Relaxed surfaces of Co2NbAl (Fm-3m)

Miller indices refer to the conventional cell with roughly a = 5.9 Å. A slab's termination, or an adsorbate's site, needn't be the most stable one. Unless it was free, the lattice is the bulk crystal's, which may come from another functional.

A (110) slab (5 Al, 10 Co and 5 Nb atoms, net moment 8.3 μB), relaxed in r2SCAN+rVV10:
20
Lattice="4.1868 0 0 0 5.921 0 0 0 23.1536" pbc="T T F"
Nb 0 0 7.376
Al 0 2.961 7.353
Co 2.093 1.499 7.528
Co 2.093 4.422 7.528
Co 0 1.446 9.449
Co 0 4.475 9.449
Al 2.093 0 9.484
Nb 2.093 2.961 9.477
Nb 0 0 11.577
Co 2.093 1.47 11.577
Al 0 2.961 11.577
Co 2.093 4.451 11.577
Al 2.093 0 13.67
Co 0 1.446 13.705
Nb 2.093 2.961 13.676
Co 0 4.475 13.705
Co 2.093 1.499 15.625
Co 2.093 4.422 15.625
Nb 0 0 15.777
Al 0 2.961 15.801

A (111) slab (6 Al, 12 Co and 6 Nb atoms, net moment 12.4 μB), relaxed in r2SCAN+rVV10:
24
Lattice="4.1868 0 0 0 7.2517 0 0 0 25.0355" pbc="T T F"
Al 0 2.389 7.529
Co 2.093 1.262 8.384
Co 0 4.749 8.372
Nb 2.093 3.643 9.066
Nb 0 7.248 9.097
Co 2.093 6.059 9.893
Co 0 2.399 10.026
Al 2.093 1.207 10.824
Al 0 4.832 10.817
Co 0 7.244 11.636
Co 2.093 3.628 11.65
Nb 0 2.417 12.518
Nb 2.093 6.043 12.518
Co 2.093 1.206 13.385
Co 0 4.843 13.399
Al 0 0.002 14.219
Al 2.093 3.627 14.212
Co 0 2.435 15.01
Co 2.093 6.027 15.142
Nb 0 4.838 15.938
Nb 2.093 1.191 15.97
Co 0 0.085 16.664
Co 2.093 3.572 16.651
Al 0 2.445 17.507

A (211) slab (9 Al, 18 Co and 9 Nb atoms, net moment 14.9 μB), relaxed in r2SCAN+rVV10:
36
Lattice="4.1868 0 0 0 10.2555 0 0 0 24.449" pbc="T T F"
Al 2.093 8.603 7.446
Nb 2.093 3.477 7.471
Co 2.093 0.881 7.575
Co 2.093 6.055 7.587
Nb 0 0.009 8.543
Al 0 5.14 8.548
Co 0 7.695 8.547
Co 0 2.593 8.558
Al 2.093 1.711 9.835
Co 2.093 4.237 9.761
Nb 2.093 6.843 9.793
Co 2.093 9.425 9.842
Co 0 0.845 11.004
Nb 0 3.413 11.024
Co 0 5.972 11.017
Al 0 8.548 10.989
Nb 2.093 0 12.224
Co 2.093 2.562 12.218
Al 2.093 5.128 12.224
Co 2.093 7.694 12.231
Co 0 4.284 13.432
Nb 0 6.842 13.425
Co 0 9.41 13.445
Al 0 1.708 13.46
Co 2.093 0.83 14.607
Al 2.093 8.545 14.614
Nb 2.093 3.412 14.656
Co 2.093 6.019 14.688
Co 0 2.561 15.902
Al 0 5.115 15.901
Co 0 7.662 15.891
Nb 0 10.246 15.905
Co 2.093 4.201 16.862
Co 2.093 9.375 16.874
Al 2.093 1.652 17.003
Nb 2.093 6.778 16.978
